Relaxed crystal structures

Mg4Ti5GeO16 (Cm), relaxed in r2SCANh:
{"group": "Cm", "cell": {"a": 10.179, "b": 5.883, "c": 9.303, "beta": 90.1}, "sites": [["Mg", "2a", 0, 0, 0], ["Mg", "2a", 0.0004, 0, 0.6054], ["Mg", "2a", 0.3355, 0, 0.4974], ["Mg", "2a", 0.3372, 0, 0.1071], ["Ti", "2a", 0.5045, 0, 0.8254], ["Ti", "4b", 0.0936, 0.2583, 0.325], ["Ti", "4b", 0.2488, 0.2556, 0.8263], ["Ge", "2a", 0.8402, 0, 0.3292], ["O", "2a", 0.0012, 0, 0.2146], ["O", "2a", 0.1499, 0, 0.4476], ["O", "2a", 0.1864, 0, 0.9498], ["O", "2a", 0.3341, 0, 0.7125], ["O", "2a", 0.5075, 0, 0.2286], ["O", "2a", 0.6675, 0, 0.9336], ["O", "2a", 0.6716, 0, 0.4349], ["O", "2a", 0.831, 0, 0.7281], ["O", "4b", 0.0858, 0.2548, 0.7264], ["O", "4b", 0.256, 0.2629, 0.2284], ["O", "4b", 0.4087, 0.2211, 0.948], ["O", "4b", 0.4243, 0.283, 0.4455]]}

PbMg4Ti5O16 (Cm), relaxed in r2SCANh:
{"group": "Cm", "cell": {"a": 10.5, "b": 5.939, "c": 9.331, "beta": 90.44}, "sites": [["Pb", "2a", 0, 0, 0], ["Mg", "2a", 0.1688, 0, 0.2923], ["Mg", "2a", 0.1742, 0, 0.6725], ["Mg", "2a", 0.4953, 0, 0.1836], ["Mg", "2a", 0.5001, 0, 0.7852], ["Ti", "2a", 0.675, 0, 0.5087], ["Ti", "4b", 0.2506, 0.2585, 0.0107], ["Ti", "4b", 0.4184, 0.2559, 0.5093], ["O", "2a", 0.1784, 0, 0.8875], ["O", "2a", 0.311, 0, 0.134], ["O", "2a", 0.3571, 0, 0.6268], ["O", "2a", 0.5011, 0, 0.3974], ["O", "2a", 0.6664, 0, 0.9112], ["O", "2a", 0.8191, 0, 0.1208], ["O", "2a", 0.8365, 0, 0.6146], ["O", "2a", 0.9964, 0, 0.4096], ["O", "4b", 0.0748, 0.2766, 0.6298], ["O", "4b", 0.0964, 0.2316, 0.1379], ["O", "4b", 0.2526, 0.2548, 0.4146], ["O", "4b", 0.4021, 0.2349, 0.9028]]}

Mg4ThTi5O16 (Cm), relaxed in r2SCANh:
{"group": "Cm", "cell": {"a": 10.849, "b": 6.002, "c": 9.165, "beta": 91.15}, "sites": [["Mg", "2a", 0, 0, 0], ["Mg", "2a", 0.0017, 0, 0.393], ["Mg", "2a", 0.3148, 0, 0.5169], ["Mg", "2a", 0.3315, 0, 0.89], ["Th", "2a", 0.4999, 0, 0.2117], ["Ti", "2a", 0.8225, 0, 0.6762], ["Ti", "4b", 0.0748, 0.2595, 0.6657], ["Ti", "4b", 0.2493, 0.2566, 0.1648], ["O", "2a", 0.1367, 0, 0.5574], ["O", "2a", 0.1873, 0, 0.0377], ["O", "2a", 0.3123, 0, 0.2967], ["O", "2a", 0.5043, 0, 0.7725], ["O", "2a", 0.6549, 0, 0.5624], ["O", "2a", 0.6732, 0, 0.0667], ["O", "2a", 0.8359, 0, 0.2686], ["O", "2a", 0.9915, 0, 0.7804], ["O", "4b", 0.1104, 0.2164, 0.2782], ["O", "4b", 0.2503, 0.2558, 0.7582], ["O", "4b", 0.3987, 0.2322, 0.0441], ["O", "4b", 0.4281, 0.2686, 0.5437]]}

Mg4Ti5SiO16 (Cm), relaxed in r2SCANh:
{"group": "Cm", "cell": {"a": 10.057, "b": 5.864, "c": 9.28, "beta": 90.05}, "sites": [["Mg", "2a", 0, 0, 0], ["Mg", "2a", 0.0018, 0, 0.613], ["Mg", "2a", 0.3408, 0, 0.1073], ["Mg", "2a", 0.3437, 0, 0.5089], ["Ti", "2a", 0.8369, 0, 0.329], ["Ti", "4b", 0.0923, 0.2555, 0.3306], ["Ti", "4b", 0.2421, 0.258, 0.8281], ["Si", "2a", 0.4971, 0, 0.8364], ["O", "2a", 0.0067, 0, 0.2158], ["O", "2a", 0.1559, 0, 0.4561], ["O", "2a", 0.187, 0, 0.9504], ["O", "2a", 0.3433, 0, 0.7234], ["O", "2a", 0.509, 0, 0.2327], ["O", "2a", 0.6584, 0, 0.9368], ["O", "2a", 0.6737, 0, 0.4388], ["O", "2a", 0.8303, 0, 0.7339], ["O", "4b", 0.077, 0.2742, 0.7352], ["O", "4b", 0.255, 0.2552, 0.2284], ["O", "4b", 0.4183, 0.2097, 0.9454], ["O", "4b", 0.4319, 0.2794, 0.453]]}

Mg4Ti5SnO16 (Cm), relaxed in r2SCANh:
{"group": "Cm", "cell": {"a": 10.374, "b": 5.925, "c": 9.325, "beta": 90.11}, "sites": [["Mg", "2a", 0, 0, 0], ["Mg", "2a", 0.0019, 0, 0.3852], ["Mg", "2a", 0.3288, 0, 0.892], ["Mg", "2a", 0.3315, 0, 0.4961], ["Ti", "2a", 0.5043, 0, 0.2177], ["Ti", "4b", 0.0847, 0.2579, 0.7174], ["Ti", "4b", 0.2481, 0.2559, 0.2183], ["Sn", "2a", 0.8324, 0, 0.7165], ["O", "2a", 0.0027, 0, 0.6005], ["O", "2a", 0.1439, 0, 0.8409], ["O", "2a", 0.1863, 0, 0.338], ["O", "2a", 0.3323, 0, 0.106], ["O", "2a", 0.5003, 0, 0.6199], ["O", "2a", 0.6574, 0, 0.8279], ["O", "2a", 0.6662, 0, 0.3243], ["O", "2a", 0.8283, 0, 0.1194], ["O", "4b", 0.0842, 0.2549, 0.1216], ["O", "4b", 0.2403, 0.2451, 0.6149], ["O", "4b", 0.406, 0.2223, 0.3391], ["O", "4b", 0.4255, 0.2727, 0.8437]]}

Mg4HfTi5O16 (Cm), relaxed in r2SCANh:
{"group": "Cm", "cell": {"a": 10.407, "b": 5.936, "c": 9.311, "beta": 90.05}, "sites": [["Mg", "2a", 0, 0, 0], ["Mg", "2a", 0.0003, 0, 0.6041], ["Mg", "2a", 0.3272, 0, 0.1117], ["Mg", "2a", 0.3293, 0, 0.4962], ["Hf", "2a", 0.5, 0, 0.7814], ["Ti", "2a", 0.8252, 0, 0.2776], ["Ti", "4b", 0.0815, 0.2559, 0.278], ["Ti", "4b", 0.2472, 0.2571, 0.7784], ["O", "2a", 0.1433, 0, 0.1585], ["O", "2a", 0.186, 0, 0.6545], ["O", "2a", 0.3296, 0, 0.8956], ["O", "2a", 0.5015, 0, 0.3769], ["O", "2a", 0.6634, 0, 0.1715], ["O", "2a", 0.6724, 0, 0.6704], ["O", "2a", 0.8311, 0, 0.8765], ["O", "2a", 0.9973, 0, 0.3897], ["O", "4b", 0.0932, 0.2421, 0.8809], ["O", "4b", 0.2454, 0.2551, 0.3737], ["O", "4b", 0.4036, 0.2275, 0.6518], ["O", "4b", 0.4241, 0.2774, 0.1565]]}

Mg4ZrTi5O16 (Cm), relaxed in r2SCANh:
{"group": "Cm", "cell": {"a": 10.434, "b": 5.937, "c": 9.309, "beta": 90.1}, "sites": [["Mg", "2a", 0, 0, 0], ["Mg", "2a", 0.0006, 0, 0.604], ["Mg", "2a", 0.3264, 0, 0.112], ["Mg", "2a", 0.3293, 0, 0.496], ["Zr", "2a", 0.5008, 0, 0.7832], ["Ti", "2a", 0.8247, 0, 0.2773], ["Ti", "4b", 0.0811, 0.2558, 0.2777], ["Ti", "4b", 0.248, 0.2571, 0.7776], ["O", "2a", 0.1428, 0, 0.1585], ["O", "2a", 0.1862, 0, 0.6538], ["O", "2a", 0.3286, 0, 0.8957], ["O", "2a", 0.5016, 0, 0.377], ["O", "2a", 0.663, 0, 0.1713], ["O", "2a", 0.6733, 0, 0.6705], ["O", "2a", 0.8317, 0, 0.8764], ["O", "2a", 0.9972, 0, 0.3895], ["O", "4b", 0.0945, 0.2406, 0.8808], ["O", "4b", 0.2455, 0.255, 0.373], ["O", "4b", 0.4031, 0.228, 0.6515], ["O", "4b", 0.4241, 0.2771, 0.1564]]}

Mg4ZrTi5O16 (P1), no spin, relaxed in r2SCANh:
{"group": "P1", "cell": {"a": 6.011, "b": 5.948, "c": 9.35, "alpha": 90.19, "beta": 89.82, "gamma": 119.72}, "sites": [["Mg", "1a", 0, 0, 0], ["Mg", "1a", -0.0061, -0.0066, 0.6009], ["Mg", "1a", 0.6496, 0.3214, 0.1081], ["Mg", "1a", 0.6563, 0.328, 0.4965], ["Zr", "1a", 0.0002, 0.4868, 0.7822], ["Ti", "1a", 0.6485, 0.8494, 0.2771], ["Ti", "1a", 0.1862, 0.3369, 0.2808], ["Ti", "1a", 0.1358, 0.7986, 0.2755], ["Ti", "1a", 0.511, 0.5269, 0.7845], ["Ti", "1a", 0.4759, -0.0042, 0.7708], ["O", "1a", 0.2844, 0.1451, 0.1579], ["O", "1a", 0.3644, 0.1743, 0.6514], ["O", "1a", 0.6529, 0.3253, 0.8934], ["O", "1a", -0.0011, 0.4956, 0.3775], ["O", "1a", 0.3243, 0.6596, 0.1735], ["O", "1a", 0.3461, 0.6723, 0.6716], ["O", "1a", 0.6631, 0.8334, 0.8783], ["O", "1a", 0.9896, 0.9931, 0.3874], ["O", "1a", 0.1913, 0.3353, 0.8816], ["O", "1a", 0.1798, 0.8463, 0.8795], ["O", "1a", 0.4907, 0.4993, 0.375], ["O", "1a", 0.4865, 0.9906, 0.3738], ["O", "1a", 0.8016, 0.6261, 0.653], ["O", "1a", 0.8033, 0.1711, 0.6499], ["O", "1a", 0.8511, 0.6946, 0.1541], ["O", "1a", 0.837, 0.1365, 0.1548]]}
